Relaxed crystal structures

CuCdZnTe3 (P-3m1), relaxed in r2SCAN+rVV10:
{"group": "P-3m1", "cell": {"a": 4.289, "c": 21.264}, "sites": [["Cu", "2d", "2/3", "1/3", 0.0458], ["Te", "2d", "1/3", "2/3", 0.0804], ["Zn", "2d", "1/3", "2/3", 0.2047], ["Te", "2c", 0, 0, 0.2454], ["Cd", "2c", 0, 0, 0.3776], ["Te", "2d", "2/3", "1/3", 0.4369]]}

CuCdZnTe3 (P-3m1), relaxed in PBEsol:
{"group": "P-3m1", "cell": {"a": 4.265, "c": 21.105}, "sites": [["Cu", "2d", "2/3", "1/3", 0.045], ["Te", "2d", "1/3", "2/3", 0.0806], ["Zn", "2d", "1/3", "2/3", 0.2056], ["Te", "2c", 0, 0, 0.2469], ["Cd", "2c", 0, 0, 0.3793], ["Te", "2d", "2/3", "1/3", 0.44]]}

AgCdZnTe3 (P-3m1), relaxed in r2SCAN+rVV10:
{"group": "P-3m1", "cell": {"a": 4.398, "c": 21.438}, "sites": [["Ag", "2d", "2/3", "1/3", 0.0441], ["Te", "2d", "1/3", "2/3", 0.0915], ["Zn", "2d", "1/3", "2/3", 0.2149], ["Te", "2c", 0, 0, 0.252], ["Cd", "2c", 0, 0, 0.384], ["Te", "2d", "2/3", "1/3", 0.4378]]}

LiCdZnTe3 (P-3m1), relaxed in r2SCAN+rVV10:
{"group": "P-3m1", "cell": {"a": 4.377, "c": 21.211}, "sites": [["Li", "2d", "2/3", "1/3", 0.0446], ["Te", "2d", "1/3", "2/3", 0.087], ["Zn", "2d", "1/3", "2/3", 0.2086], ["Te", "2c", 0, 0, 0.25], ["Cd", "2c", 0, 0, 0.3813], ["Te", "2d", "2/3", "1/3", 0.4389]]}

CuCdZnTe3 (C2/m), relaxed in r2SCAN+rVV10:
{"group": "C2/m", "cell": {"a": 7.523, "b": 4.227, "c": 21.116, "beta": 90.64}, "sites": [["Cu", "4i", 0.2338, 0, 0.4614], ["Cd", "4i", 0.4913, 0, 0.8771], ["Zn", "4i", 0.1586, 0, 0.7024], ["Te", "4i", 0.1072, 0, 0.5787], ["Te", "4i", 0.1799, 0, 0.0627], ["Te", "4i", 0.488, 0, 0.7443]]}

AgHgCdTe3 (C2/m), relaxed in r2SCAN+rVV10:
{"group": "C2/m", "cell": {"a": 7.964, "b": 4.474, "c": 21.54, "beta": 90.56}, "sites": [["Ag", "4i", 0.2452, 0, 0.4572], ["Cd", "4i", 0.4801, 0, 0.8906], ["Hg", "4i", 0.159, 0, 0.7111], ["Te", "4i", 0.0926, 0, 0.5835], ["Te", "4i", 0.1913, 0, 0.0624], ["Te", "4i", 0.4839, 0, 0.7594]]}

AgHgCdTe3 (C2/m), relaxed in r2SCAN:
{"group": "C2/m", "cell": {"a": 8.028, "b": 4.512, "c": 21.746, "beta": 90.6}, "sites": [["Ag", "4i", 0.2405, 0, 0.4561], ["Cd", "4i", 0.4739, 0, 0.8901], ["Hg", "4i", 0.1473, 0, 0.7115], ["Te", "4i", 0.0966, 0, 0.5831], ["Te", "4i", 0.1972, 0, 0.0642], ["Te", "4i", 0.4736, 0, 0.7589]]}

CuMgZnTe3 (C2/m), relaxed in r2SCAN+rVV10:
{"group": "C2/m", "cell": {"a": 7.566, "b": 4.241, "c": 20.998, "beta": 88.88}, "sites": [["Cu", "4i", 0.2354, 0, 0.4608], ["Mg", "4i", 0.455, 0, 0.8795], ["Zn", "4i", 0.14, 0, 0.704], ["Te", "4i", 0.102, 0, 0.5789], ["Te", "4i", 0.2208, 0, 0.0682], ["Te", "4i", 0.4656, 0, 0.7453]]}

CuMgZnTe3 (C2/m), relaxed in r2SCAN+rVV10:
{"group": "C2/m", "cell": {"a": 7.497, "b": 4.294, "c": 41.541, "beta": 98.05}, "sites": [["Cu", "4i", 0.2178, 0, 0.4797], ["Te", "4i", 0.1404, 0, 0.5404], ["Zn", "4i", 0.2322, 0, 0.604], ["Te", "4i", 0.5795, 0, 0.6255], ["Mg", "4i", 0.6259, 0, 0.6934], ["Te", "4i", 0.9786, 0, 0.7198], ["Zn", "4i", 1.0282, 0, 0.784], ["Te", "4i", 0.3769, 0, 0.8051], ["Cu", "4i", 0.4163, 0, 0.8669], ["Te", "4i", 0.7631, 0, 0.8839], ["Mg", "4i", 0.5383, 0, 0.9343], ["Te", "4i", 0.9102, 0, 0.9665]]}

CuMgZnTe3 (C2/m), relaxed in r2SCAN+rVV10:
{"group": "C2/m", "cell": {"a": 7.498, "b": 4.282, "c": 42.564, "beta": 93.22}, "sites": [["Cu", "4i", 0.2258, 0, 0.4803], ["Te", "4i", 0.1218, 0, 0.5391], ["Zn", "4i", 0.1848, 0, 0.6009], ["Te", "4i", 0.5215, 0, 0.6213], ["Mg", "4i", 0.5358, 0, 0.6875], ["Te", "4i", 0.8756, 0, 0.7133], ["Cu", "4i", 0.8926, 0, 0.7742], ["Te", "4i", 0.23, 0, 0.791], ["Zn", "4i", 0.2465, 0, 0.8521], ["Te", "4i", 0.5855, 0, 0.8737], ["Mg", "4i", 0.5808, 0, 0.9388], ["Te", "4i", 0.9224, 0, 0.9649]]}

CuMgZnTe3 (P-1), relaxed in r2SCAN+rVV10:
{"group": "P-1", "cell": {"a": 4.225, "b": 8.324, "c": 20.327, "alpha": 94.34, "beta": 97.67, "gamma": 65.57}, "sites": [["Cu", "2i", 0.4445, 0.8771, 0.4589], ["Cu", "2i", 0.4418, 0.3787, 0.4601], ["Te", "2i", 0.2612, 0.9399, 0.583], ["Te", "2i", 0.2425, 0.4502, 0.5813], ["Zn", "2i", 0.4362, 0.911, 0.7143], ["Zn", "2i", 0.3691, 0.4507, 0.7114], ["Te", "2i", 0.1011, 0.7622, 0.7713], ["Te", "2i", 0.0461, 0.2598, 0.7403], ["Mg", "2i", 0.2908, 0.8204, 0.9307], ["Mg", "2i", -0.0413, 0.2634, 0.8691], ["Te", "2i", 0.97, 0.5657, 0.9368], ["Te", "2i", 0.6393, 0.0927, 0.927]]}

AgCdZnTe3 (C2/m), relaxed in r2SCAN+rVV10:
{"group": "C2/m", "cell": {"a": 7.68, "b": 4.448, "c": 21.119, "beta": 95.28}, "sites": [["Ag", "4i", 0.2383, 0, 0.4568], ["Te", "4i", 0.115, 0, 0.5884], ["Zn", "4i", 0.189, 0, 0.7118], ["Te", "4i", 0.5304, 0, 0.7506], ["Cd", "4i", 0.5181, 0, 0.8826], ["Te", "4i", 0.8724, 0, 0.9367]]}

CuHgCdTe3 (C2/m), relaxed in r2SCAN+rVV10:
{"group": "C2/m", "cell": {"a": 7.834, "b": 4.269, "c": 21.488, "beta": 89.69}, "sites": [["Cu", "4i", 0.2446, 0, 0.4638], ["Cd", "4i", 0.4873, 0, 0.8845], ["Hg", "4i", 0.2005, 0, 0.6985], ["Te", "4i", 0.0972, 0, 0.5748], ["Te", "4i", 0.1909, 0, 0.0615], ["Te", "4i", 0.5137, 0, 0.7544]]}

AgHgCdTe3 (P-1), relaxed in r2SCAN+rVV10:
{"group": "P-1", "cell": {"a": 4.733, "b": 4.629, "c": 19.889, "alpha": 101.74, "beta": 94.77, "gamma": 57.63}, "sites": [["Ag", "2i", 0.6471, 0.6455, 0.474], ["Cd", "2i", 1.035, 0.314, 0.8652], ["Hg", "2i", 0.6393, 0.8587, 0.6877], ["Te", "2i", 0.1572, 1.0242, 0.5942], ["Te", "2i", 0.6388, 0.0005, 0.9406], ["Te", "2i", 1.1411, 0.6999, 0.7763]]}

CuCdZnTe3 (Cm), relaxed in r2SCAN+rVV10:
{"group": "Im", "cell": {"a": 13.07, "b": 4.266, "c": 6.179, "beta": 90.2}, "sites": [["Cu", "2a", 0, 0, 0], ["Zn", "2a", 0.3378, 0, -0.0071], ["Cd", "2a", 0.6676, 0, -0.0146], ["Te", "2a", 0.4923, 0, 0.7234], ["Te", "2a", 0.8474, 0, 0.7398], ["Te", "2a", 0.1638, 0, 0.7804]]}

CuCdZnTe3 (C2/m), relaxed in r2SCAN+rVV10:
{"group": "C2/m", "cell": {"a": 36.939, "b": 4.355, "c": 4.439, "beta": 99.31}, "sites": [["Te", "4i", 0.0325, 0, 0.2041], ["Cd", "4i", 0.573, 0, 0.03], ["Te", "4i", 0.6214, 0, 0.6144], ["Zn", "4i", 0.1622, 0, 0.658], ["Te", "4i", 0.2028, 0, 0.2218], ["Cu", "4i", 0.2649, 0, 0.6046]]}
